Relaxed crystal structures

Al2SnSi2 (P63/mmc), relaxed in r2SCAN:
{"group": "P6_3/mmc", "cell": {"a": 4.033, "c": 16.809}, "sites": [["Al", "4f", "1/3", "2/3", 0.6676], ["Sn", "2c", "1/3", "2/3", 0.25], ["Si", "4f", "1/3", "2/3", 0.5213]]}

Al2SnSi2 (P-3m1), relaxed in r2SCAN:
{"group": "P-3m1", "cell": {"a": 4.094, "c": 7.025}, "sites": [["Sn", "1a", 0, 0, 0], ["Al", "2d", "1/3", "2/3", 0.6195], ["Si", "2d", "1/3", "2/3", 0.2497]]}

Al2SnSi2 (Amm2), relaxed in r2SCAN:
{"group": "Amm2", "cell": {"a": 3.925, "b": 3.908, "c": 208.073}, "sites": [["Si", "2a", 0, 0, 0], ["Si", "2a", 0, 0.5, 0.0064], ["Si", "2b", 0.5, 0.5, 0.0128], ["Si", "2b", 0.5, 0, 0.0193], ["Si", "2a", 0, 0, 0.0258], ["Si", "2a", 0, 0.5, 0.0322], ["Si", "2b", 0.5, 0.5, 0.0387], ["Si", "2b", 0.5, 0, 0.0451], ["Si", "2a", 0, 0, 0.0516], ["Si", "2a", 0, 0.5, 0.0581], ["Si", "2b", 0.5, 0.5, 0.0645], ["Si", "2b", 0.5, 0, 0.071], ["Si", "2a", 0, 0, 0.0774], ["Si", "2a", 0, 0.5, 0.0839], ["Si", "2b", 0.5, 0.5, 0.0903], ["Si", "2b", 0.5, 0, 0.0968], ["Si", "2a", 0, 0, 0.1033], ["Si", "2a", 0, 0.5, 0.1097], ["Si", "2b", 0.5, 0.5, 0.1162], ["Si", "2b", 0.5, 0, 0.1226], ["Si", "2a", 0, 0, 0.1291], ["Si", "2a", 0, 0.5, 0.1356], ["Si", "2b", 0.5, 0.5, 0.142], ["Si", "2b", 0.5, 0, 0.1485], ["Si", "2a", 0, 0, 0.1549], ["Si", "2a", 0, 0.5, 0.1614], ["Si", "2b", 0.5, 0.5, 0.1678], ["Si", "2b", 0.5, 0, 0.1743], ["Si", "2a", 0, 0, 0.1807], ["Si", "2a", 0, 0.5, 0.1872], ["Si", "2b", 0.5, 0.5, 0.1937], ["Si", "2b", 0.5, 0, 0.2005], ["Al", "2a", 0, 0, 0.2085], ["Al", "2b", 0.5, 0.5, 0.2094], ["Al", "2a", 0, 0.5, 0.2186], ["Al", "2b", 0.5, 0, 0.219], ["Al", "2a", 0, 0, 0.2285], ["Al", "2b", 0.5, 0.5, 0.2286], ["Al", "2a", 0, 0.5, 0.2383], ["Al", "2b", 0.5, 0, 0.2384], ["Al", "2a", 0, 0, 0.2481], ["Al", "2b", 0.5, 0.5, 0.2481], ["Al", "2a", 0, 0.5, 0.2578], ["Al", "2b", 0.5, 0, 0.2578], ["Al", "2a", 0, 0, 0.2676], ["Al", "2b", 0.5, 0.5, 0.2676], ["Al", "2a", 0, 0.5, 0.2773], ["Al", "2b", 0.5, 0, 0.2773], ["Al", "2a", 0, 0, 0.287], ["Al", "2b", 0.5, 0.5, 0.2871], ["Al", "2a", 0, 0.5, 0.2968], ["Al", "2b", 0.5, 0, 0.2968], ["Al", "2a", 0, 0, 0.3065], ["Al", "2b", 0.5, 0.5, 0.3066], ["Al", "2a", 0, 0.5, 0.3163], ["Al", "2b", 0.5, 0, 0.3163], ["Al", "2a", 0, 0, 0.326], ["Al", "2b", 0.5, 0.5, 0.3261], ["Al", "2a", 0, 0.5, 0.3358], ["Al", "2b", 0.5, 0, 0.3358], ["Al", "2a", 0, 0, 0.3455], ["Al", "2b", 0.5, 0.5, 0.3456], ["Al", "2a", 0, 0.5, 0.3553], ["Al", "2b", 0.5, 0, 0.3553], ["Sn", "2a", 0, 0, 0.3658], ["Sn", "2b", 0.5, 0.5, 0.3747], ["Sn", "2a", 0, 0, 0.3828], ["Sn", "2b", 0.5, 0.5, 0.3912], ["Sn", "2a", 0, 0, 0.3995], ["Sn", "2b", 0.5, 0.5, 0.4079], ["Sn", "2a", 0, 0, 0.4163], ["Sn", "2b", 0.5, 0.5, 0.4246], ["Sn", "2a", 0, 0, 0.433], ["Sn", "2b", 0.5, 0.5, 0.4413], ["Sn", "2a", 0, 0, 0.4498], ["Sn", "2b", 0.5, 0.5, 0.4583], ["Sn", "2a", 0, 0, 0.4661], ["Sn", "2b", 0.5, 0.5, 0.4748], ["Sn", "2a", 0, 0, 0.4834], ["Sn", "2b", 0.5, 0.5, 0.4917]]}

Al2SnSi2 (Amm2), relaxed in r2SCAN:
{"group": "Amm2", "cell": {"a": 3.952, "b": 3.938, "c": 211.585}, "sites": [["Si", "2a", 0, 0, 0], ["Si", "2a", 0, 0.5, 0.0063], ["Si", "2b", 0.5, 0.5, 0.0126], ["Si", "2b", 0.5, 0, 0.0189], ["Si", "2a", 0, 0, 0.0252], ["Si", "2a", 0, 0.5, 0.0316], ["Si", "2b", 0.5, 0.5, 0.0379], ["Si", "2b", 0.5, 0, 0.0442], ["Si", "2a", 0, 0, 0.0505], ["Si", "2a", 0, 0.5, 0.0568], ["Si", "2b", 0.5, 0.5, 0.0631], ["Si", "2b", 0.5, 0, 0.0694], ["Si", "2a", 0, 0, 0.0757], ["Si", "2a", 0, 0.5, 0.0821], ["Si", "2b", 0.5, 0.5, 0.0884], ["Si", "2b", 0.5, 0, 0.0947], ["Si", "2a", 0, 0, 0.101], ["Si", "2a", 0, 0.5, 0.1073], ["Si", "2b", 0.5, 0.5, 0.1136], ["Si", "2b", 0.5, 0, 0.12], ["Si", "2a", 0, 0, 0.1263], ["Si", "2a", 0, 0.5, 0.1326], ["Si", "2b", 0.5, 0.5, 0.1389], ["Si", "2b", 0.5, 0, 0.1452], ["Si", "2a", 0, 0, 0.1515], ["Si", "2a", 0, 0.5, 0.1579], ["Si", "2b", 0.5, 0.5, 0.1642], ["Si", "2b", 0.5, 0, 0.1705], ["Si", "2a", 0, 0, 0.1768], ["Si", "2a", 0, 0.5, 0.1831], ["Si", "2b", 0.5, 0.5, 0.1894], ["Si", "2b", 0.5, 0, 0.1961], ["Al", "2a", 0, 0, 0.2039], ["Al", "2b", 0.5, 0.5, 0.2048], ["Al", "2a", 0, 0.5, 0.2138], ["Al", "2b", 0.5, 0, 0.2142], ["Al", "2a", 0, 0, 0.2235], ["Al", "2b", 0.5, 0.5, 0.2235], ["Al", "2a", 0, 0.5, 0.233], ["Al", "2b", 0.5, 0, 0.2331], ["Al", "2a", 0, 0, 0.2425], ["Al", "2b", 0.5, 0.5, 0.2426], ["Al", "2a", 0, 0.5, 0.2521], ["Al", "2b", 0.5, 0, 0.2521], ["Al", "2a", 0, 0, 0.2616], ["Al", "2b", 0.5, 0.5, 0.2616], ["Al", "2a", 0, 0.5, 0.2711], ["Al", "2b", 0.5, 0, 0.2711], ["Al", "2a", 0, 0, 0.2806], ["Al", "2b", 0.5, 0.5, 0.2806], ["Al", "2a", 0, 0.5, 0.2901], ["Al", "2b", 0.5, 0, 0.2901], ["Al", "2a", 0, 0, 0.2996], ["Al", "2b", 0.5, 0.5, 0.2996], ["Al", "2a", 0, 0.5, 0.3092], ["Al", "2b", 0.5, 0, 0.3092], ["Al", "2a", 0, 0, 0.3187], ["Al", "2b", 0.5, 0.5, 0.3187], ["Al", "2a", 0, 0.5, 0.3282], ["Al", "2b", 0.5, 0, 0.3282], ["Al", "2a", 0, 0, 0.3378], ["Al", "2b", 0.5, 0.5, 0.3377], ["Al", "2a", 0, 0.5, 0.3472], ["Al", "2b", 0.5, 0, 0.3472], ["Sn", "2b", 0.5, 0.5, 0.3578], ["Sn", "2a", 0, 0, 0.3637], ["Sn", "2a", 0, 0, 0.3773], ["Sn", "2b", 0.5, 0.5, 0.3819], ["Sn", "2b", 0.5, 0.5, 0.3954], ["Sn", "2a", 0, 0, 0.3998], ["Sn", "2a", 0, 0, 0.4134], ["Sn", "2b", 0.5, 0.5, 0.4178], ["Sn", "2b", 0.5, 0.5, 0.4313], ["Sn", "2a", 0, 0, 0.4357], ["Sn", "2a", 0, 0, 0.4493], ["Sn", "2b", 0.5, 0.5, 0.4537], ["Sn", "2b", 0.5, 0.5, 0.4672], ["Sn", "2a", 0, 0, 0.4718], ["Sn", "2a", 0, 0, 0.4854], ["Sn", "2b", 0.5, 0.5, 0.4915]]}

Al2SnSi2 (P3), relaxed in r2SCAN:
{"group": "P3", "cell": {"a": 7.614, "c": 34.002}, "sites": [["Si", "1c", "2/3", "1/3", 0], ["Si", "3d", 0.1577, 0.3289, 0.005], ["Si", "1a", 0, 0, 0.0317], ["Si", "3d", 0.5065, 0.0016, 0.0282], ["Si", "1a", 0, 0, 0.1001], ["Si", "3d", 0.5045, 0.0019, 0.098], ["Si", "1b", "1/3", "2/3", 0.1211], ["Si", "3d", 0.8298, 0.6656, 0.1223], ["Si", "1b", "1/3", "2/3", 0.191], ["Si", "3d", 0.8307, 0.6666, 0.1915], ["Si", "1c", "2/3", "1/3", 0.2145], ["Si", "3d", 0.1696, 0.3334, 0.215], ["Si", "1c", "2/3", "1/3", 0.2833], ["Si", "3d", 0.1676, 0.3319, 0.2846], ["Si", "1a", 0, 0, 0.3091], ["Si", "3d", 0.4977, 0.0004, 0.3073], ["Sn", "1a", 0, 0, 0.3884], ["Sn", "3d", 0.4598, 0.08, 0.3816], ["Sn", "3d", 0.5872, -0.1225, 0.4368], ["Sn", "3d", 0.6708, 0.0144, 0.5171], ["Sn", "3d", 0.3244, -0.0133, 0.5511], ["Sn", "3d", 0.3859, 0.0924, 0.6338], ["Al", "1a", 0, 0, 0.6662], ["Al", "3d", 0.5649, 0.8738, 0.6669], ["Al", "1b", "1/3", "2/3", 0.7329], ["Al", "3d", 0.7595, 0.8078, 0.7323], ["Al", "3d", 0.8978, 0.5201, 0.733], ["Al", "1c", "2/3", "1/3", 0.8013], ["Al", "3d", 0.0954, 0.477, 0.7996], ["Al", "3d", 0.236, 0.1895, 0.799], ["Al", "1a", 0, 0, 0.8664], ["Al", "3d", 0.4282, 0.1432, 0.8672], ["Al", "3d", 0.5749, 0.8583, 0.8662], ["Al", "1b", "1/3", "2/3", 0.9315], ["Al", "3d", 0.7581, 0.8095, 0.9344], ["Al", "3d", 0.9056, 0.5281, 0.9338]]}

Al2SnSi2 (Pmm2), relaxed in r2SCAN:
{"group": "Pmm2", "cell": {"a": 3.942, "b": 3.957, "c": 106.081}, "sites": [["Al", "1a", 0, 0, 0], ["Al", "1a", 0, 0, 0.0379], ["Al", "1a", 0, 0, 0.0759], ["Al", "1a", 0, 0, 0.1139], ["Al", "1a", 0, 0, 0.1519], ["Al", "1a", 0, 0, 0.1899], ["Al", "1a", 0, 0, 0.2281], ["Al", "1a", 0, 0, 0.2672], ["Al", "1b", 0, 0.5, 0.0187], ["Al", "1b", 0, 0.5, 0.0569], ["Al", "1b", 0, 0.5, 0.0949], ["Al", "1b", 0, 0.5, 0.1329], ["Al", "1b", 0, 0.5, 0.1709], ["Al", "1b", 0, 0.5, 0.2089], ["Al", "1b", 0, 0.5, 0.2467], ["Al", "1b", 0, 0.5, 0.9808], ["Al", "1c", 0.5, 0, 0.0187], ["Al", "1c", 0.5, 0, 0.0569], ["Al", "1c", 0.5, 0, 0.0949], ["Al", "1c", 0.5, 0, 0.1329], ["Al", "1c", 0.5, 0, 0.171], ["Al", "1c", 0.5, 0, 0.2091], ["Al", "1c", 0.5, 0, 0.2475], ["Al", "1c", 0.5, 0, 0.9809], ["Al", "1d", 0.5, 0.5, 0.0378], ["Al", "1d", 0.5, 0.5, 0.0759], ["Al", "1d", 0.5, 0.5, 0.1139], ["Al", "1d", 0.5, 0.5, 0.1519], ["Al", "1d", 0.5, 0.5, 0.1899], ["Al", "1d", 0.5, 0.5, 0.228], ["Al", "1d", 0.5, 0.5, 0.2653], ["Al", "1d", 0.5, 0.5, 0.9995], ["Sn", "1a", 0, 0, 0.7205], ["Sn", "1a", 0, 0, 0.7477], ["Sn", "1a", 0, 0, 0.7925], ["Sn", "1a", 0, 0, 0.8195], ["Sn", "1a", 0, 0, 0.8641], ["Sn", "1a", 0, 0, 0.8911], ["Sn", "1a", 0, 0, 0.9349], ["Sn", "1a", 0, 0, 0.962], ["Sn", "1b", 0, 0.5, 0.6888], ["Sn", "1d", 0.5, 0.5, 0.7097], ["Sn", "1d", 0.5, 0.5, 0.7567], ["Sn", "1d", 0.5, 0.5, 0.7837], ["Sn", "1d", 0.5, 0.5, 0.8283], ["Sn", "1d", 0.5, 0.5, 0.8553], ["Sn", "1d", 0.5, 0.5, 0.8997], ["Sn", "1d", 0.5, 0.5, 0.9267], ["Si", "1a", 0, 0, 0.3212], ["Si", "1a", 0, 0, 0.3715], ["Si", "1a", 0, 0, 0.4219], ["Si", "1a", 0, 0, 0.4722], ["Si", "1a", 0, 0, 0.5225], ["Si", "1a", 0, 0, 0.5729], ["Si", "1a", 0, 0, 0.6232], ["Si", "1a", 0, 0, 0.6733], ["Si", "1b", 0, 0.5, 0.2827], ["Si", "1b", 0, 0.5, 0.3338], ["Si", "1b", 0, 0.5, 0.3841], ["Si", "1b", 0, 0.5, 0.4344], ["Si", "1b", 0, 0.5, 0.4848], ["Si", "1b", 0, 0.5, 0.5351], ["Si", "1b", 0, 0.5, 0.5854], ["Si", "1b", 0, 0.5, 0.6358], ["Si", "1c", 0.5, 0, 0.3086], ["Si", "1c", 0.5, 0, 0.3589], ["Si", "1c", 0.5, 0, 0.4093], ["Si", "1c", 0.5, 0, 0.4596], ["Si", "1c", 0.5, 0, 0.5099], ["Si", "1c", 0.5, 0, 0.5603], ["Si", "1c", 0.5, 0, 0.6106], ["Si", "1c", 0.5, 0, 0.6609], ["Si", "1d", 0.5, 0.5, 0.2961], ["Si", "1d", 0.5, 0.5, 0.3464], ["Si", "1d", 0.5, 0.5, 0.3967], ["Si", "1d", 0.5, 0.5, 0.447], ["Si", "1d", 0.5, 0.5, 0.4974], ["Si", "1d", 0.5, 0.5, 0.5477], ["Si", "1d", 0.5, 0.5, 0.598], ["Si", "1d", 0.5, 0.5, 0.6484]]}

Al2SnSi2 (I41/amd), relaxed in r2SCAN:
{"group": "I4_1/amd", "origin": 1, "cell": {"a": 3.826, "c": 33.358}, "sites": [["Sn", "4a", 0, 0, 0], ["Al", "8e", 0, 0, 0.1912], ["Si", "8e", 0, 0, 0.3948]]}

Al2SnSi2 (Amm2), relaxed in r2SCAN:
{"group": "Amm2", "cell": {"a": 3.961, "b": 3.937, "c": 213.952}, "sites": [["Si", "2a", 0, 0, 0], ["Si", "2a", 0, 0.5, 0.0062], ["Si", "2b", 0.5, 0.5, 0.0125], ["Si", "2b", 0.5, 0, 0.0187], ["Si", "2a", 0, 0, 0.0249], ["Si", "2a", 0, 0.5, 0.0312], ["Si", "2b", 0.5, 0.5, 0.0374], ["Si", "2b", 0.5, 0, 0.0437], ["Si", "2a", 0, 0, 0.0499], ["Si", "2a", 0, 0.5, 0.0561], ["Si", "2b", 0.5, 0.5, 0.0624], ["Si", "2b", 0.5, 0, 0.0686], ["Si", "2a", 0, 0, 0.0748], ["Si", "2a", 0, 0.5, 0.0811], ["Si", "2b", 0.5, 0.5, 0.0873], ["Si", "2b", 0.5, 0, 0.0936], ["Si", "2a", 0, 0, 0.0998], ["Si", "2a", 0, 0.5, 0.1061], ["Si", "2b", 0.5, 0.5, 0.1123], ["Si", "2b", 0.5, 0, 0.1185], ["Si", "2a", 0, 0, 0.1248], ["Si", "2a", 0, 0.5, 0.131], ["Si", "2b", 0.5, 0.5, 0.1372], ["Si", "2b", 0.5, 0, 0.1435], ["Si", "2a", 0, 0, 0.1497], ["Si", "2a", 0, 0.5, 0.156], ["Si", "2b", 0.5, 0.5, 0.1622], ["Si", "2b", 0.5, 0, 0.1684], ["Si", "2a", 0, 0, 0.1747], ["Si", "2a", 0, 0.5, 0.1809], ["Si", "2b", 0.5, 0.5, 0.1871], ["Si", "2b", 0.5, 0, 0.1938], ["Al", "2a", 0, 0, 0.2014], ["Al", "2b", 0.5, 0.5, 0.2024], ["Al", "2a", 0, 0.5, 0.2112], ["Al", "2b", 0.5, 0, 0.2116], ["Al", "2a", 0, 0, 0.2208], ["Al", "2b", 0.5, 0.5, 0.2209], ["Al", "2a", 0, 0.5, 0.2302], ["Al", "2b", 0.5, 0, 0.2303], ["Al", "2a", 0, 0, 0.2396], ["Al", "2b", 0.5, 0.5, 0.2396], ["Al", "2a", 0, 0.5, 0.249], ["Al", "2b", 0.5, 0, 0.249], ["Al", "2a", 0, 0, 0.2584], ["Al", "2b", 0.5, 0.5, 0.2584], ["Al", "2a", 0, 0.5, 0.2678], ["Al", "2b", 0.5, 0, 0.2678], ["Al", "2a", 0, 0, 0.2772], ["Al", "2b", 0.5, 0.5, 0.2772], ["Al", "2a", 0, 0.5, 0.2867], ["Al", "2b", 0.5, 0, 0.2866], ["Al", "2a", 0, 0, 0.2961], ["Al", "2b", 0.5, 0.5, 0.2961], ["Al", "2a", 0, 0.5, 0.3055], ["Al", "2b", 0.5, 0, 0.3054], ["Al", "2a", 0, 0, 0.3148], ["Al", "2b", 0.5, 0.5, 0.3148], ["Al", "2a", 0, 0.5, 0.3243], ["Al", "2b", 0.5, 0, 0.3241], ["Al", "2a", 0, 0, 0.3337], ["Al", "2b", 0.5, 0.5, 0.3337], ["Al", "2b", 0.5, 0, 0.3421], ["Sn", "2b", 0.5, 0, 0.3546], ["Sn", "2a", 0, 0.5, 0.359], ["Sn", "2a", 0, 0.5, 0.3723], ["Sn", "2b", 0.5, 0, 0.3767], ["Sn", "2b", 0.5, 0, 0.39], ["Sn", "2a", 0, 0.5, 0.3944], ["Sn", "2a", 0, 0.5, 0.4078], ["Sn", "2b", 0.5, 0, 0.4122], ["Sn", "2b", 0.5, 0, 0.4255], ["Sn", "2a", 0, 0.5, 0.4299], ["Sn", "2a", 0, 0.5, 0.4433], ["Sn", "2b", 0.5, 0, 0.4477], ["Sn", "2b", 0.5, 0, 0.461], ["Sn", "2a", 0, 0.5, 0.4655], ["Sn", "2a", 0, 0.5, 0.479], ["Sn", "2b", 0.5, 0, 0.4841], ["Al", "2b", 0.5, 0.5, 0.4935]]}

Al2SnSi2 (P2), relaxed in r2SCAN:
{"group": "P2", "cell": {"a": 3.847, "b": 77.341, "c": 5.555, "beta": 90.06}, "sites": [["Si", "2e", 0.25, 0, 0.1208], ["Si", "2e", 0.2498, 0.0241, 0.3777], ["Si", "2e", 0.2501, 0.0487, 0.1243], ["Si", "2e", 0.2499, 0.0734, 0.3754], ["Si", "2e", 0.2501, 0.0982, 0.1246], ["Si", "2e", 0.2499, 0.1229, 0.3753], ["Si", "2e", 0.2501, 0.1477, 0.1247], ["Si", "2e", 0.2499, 0.1724, 0.3753], ["Si", "2e", 0.2501, 0.1971, 0.1247], ["Si", "2e", 0.2499, 0.2219, 0.3753], ["Si", "2e", 0.2501, 0.2466, 0.1247], ["Si", "2e", 0.2499, 0.2714, 0.3753], ["Si", "2e", 0.2501, 0.2961, 0.1246], ["Si", "2e", 0.25, 0.3208, 0.3758], ["Si", "2e", 0.2509, 0.3454, 0.1224], ["Si", "2e", 0.2473, 0.3698, 0.3745], ["Al", "2e", 0.0227, 0.3988, 0.2429], ["Al", "1c", 0.5, 0.4175, 0], ["Al", "1d", 0.5, 0.4173, 0.5], ["Al", "2e", 0.0002, 0.4366, 0.2501], ["Al", "1c", 0.5, 0.4551, 0], ["Al", "1d", 0.5, 0.455, 0.5], ["Al", "2e", -0.0016, 0.4739, 0.2502], ["Al", "1c", 0.5, 0.4925, 0], ["Al", "1d", 0.5, 0.4926, 0.5], ["Al", "2e", 0.0011, 0.5113, 0.2499], ["Al", "1c", 0.5, 0.5301, 0], ["Al", "1d", 0.5, 0.5301, 0.5], ["Al", "2e", -0.0008, 0.5489, 0.2501], ["Al", "1c", 0.5, 0.5676, 0], ["Al", "1d", 0.5, 0.5676, 0.5], ["Al", "2e", 0.0004, 0.5864, 0.2501], ["Al", "1c", 0.5, 0.6051, 0], ["Al", "1d", 0.5, 0.6051, 0.5], ["Al", "2e", 0.0005, 0.6239, 0.2501], ["Al", "1c", 0.5, 0.6425, 0], ["Al", "1d", 0.5, 0.6425, 0.5], ["Al", "2e", -0.0059, 0.6617, 0.2501], ["Al", "1c", 0.5, 0.6802, 0], ["Al", "1d", 0.5, 0.6802, 0.5], ["Sn", "2e", 0.1838, 0.7093, 0.2503], ["Sn", "2e", 0.3538, 0.7471, 0.2497], ["Sn", "2e", 0.1376, 0.784, 0.2501], ["Sn", "2e", 0.3646, 0.8206, 0.25], ["Sn", "2e", 0.1377, 0.8573, 0.2498], ["Sn", "2e", 0.3607, 0.8941, 0.2505], ["Sn", "2e", 0.1516, 0.9313, 0.2453], ["Sn", "2e", 0.255, 0.9688, 0.305]]}

Al2SnSi2 (Pmma), relaxed in r2SCAN:
{"group": "Pmma", "cell": {"a": 3.977, "b": 3.916, "c": 53.206}, "sites": [["Al", "2e", 0.25, 0, 0.0188], ["Al", "2e", 0.25, 0, 0.0945], ["Al", "2e", 0.25, 0, 0.8668], ["Al", "2e", 0.25, 0, 0.9429], ["Al", "2f", 0.25, 0.5, 0.0568], ["Al", "2f", 0.25, 0.5, 0.1319], ["Al", "2f", 0.25, 0.5, 0.9046], ["Al", "2f", 0.25, 0.5, 0.9809], ["Sn", "2e", 0.25, 0, 0.1714], ["Sn", "2e", 0.25, 0, 0.76], ["Sn", "2f", 0.25, 0.5, 0.2156], ["Sn", "2f", 0.25, 0.5, 0.7185], ["Si", "2e", 0.25, 0, 0.3369], ["Si", "2e", 0.25, 0, 0.4373], ["Si", "2e", 0.25, 0, 0.5377], ["Si", "2e", 0.25, 0, 0.6381], ["Si", "2f", 0.25, 0.5, 0.3119], ["Si", "2f", 0.25, 0.5, 0.412], ["Si", "2f", 0.25, 0.5, 0.5125], ["Si", "2f", 0.25, 0.5, 0.6129]]}

Al2SnSi2 (Pmma), no spin, relaxed in r2SCAN:
{"group": "Pmma", "cell": {"a": 3.964, "b": 3.928, "c": 106.202}, "sites": [["Al", "2e", 0.25, 0, 0.0095], ["Al", "2f", 0.25, 0.5, 0.9905], ["Al", "2f", 0.25, 0.5, 0.0285], ["Al", "2e", 0.25, 0, 0.9715], ["Al", "2e", 0.25, 0, 0.0475], ["Al", "2f", 0.25, 0.5, 0.9525], ["Al", "2f", 0.25, 0.5, 0.0665], ["Al", "2e", 0.25, 0, 0.9335], ["Al", "2e", 0.25, 0, 0.0855], ["Al", "2f", 0.25, 0.5, 0.9144], ["Al", "2f", 0.25, 0.5, 0.1045], ["Al", "2e", 0.25, 0, 0.8954], ["Al", "2e", 0.25, 0, 0.1234], ["Al", "2f", 0.25, 0.5, 0.8763], ["Al", "2f", 0.25, 0.5, 0.1421], ["Al", "2e", 0.25, 0, 0.8573], ["Sn", "2e", 0.25, 0, 0.1621], ["Sn", "2f", 0.25, 0.5, 0.1844], ["Sn", "2e", 0.25, 0, 0.8051], ["Sn", "2e", 0.25, 0, 0.778], ["Sn", "2f", 0.25, 0.5, 0.2311], ["Sn", "2f", 0.25, 0.5, 0.2582], ["Sn", "2e", 0.25, 0, 0.7311], ["Sn", "2f", 0.25, 0.5, 0.7102], ["Si", "2f", 0.25, 0.5, 0.3052], ["Si", "2e", 0.25, 0, 0.3176], ["Si", "2e", 0.25, 0, 0.6698], ["Si", "2f", 0.25, 0.5, 0.6572], ["Si", "2f", 0.25, 0.5, 0.3553], ["Si", "2e", 0.25, 0, 0.368], ["Si", "2e", 0.25, 0, 0.6195], ["Si", "2f", 0.25, 0.5, 0.6069], ["Si", "2f", 0.25, 0.5, 0.4056], ["Si", "2e", 0.25, 0, 0.4183], ["Si", "2e", 0.25, 0, 0.5692], ["Si", "2f", 0.25, 0.5, 0.5566], ["Si", "2f", 0.25, 0.5, 0.4559], ["Si", "2e", 0.25, 0, 0.4686], ["Si", "2e", 0.25, 0, 0.5189], ["Si", "2f", 0.25, 0.5, 0.5063]]}
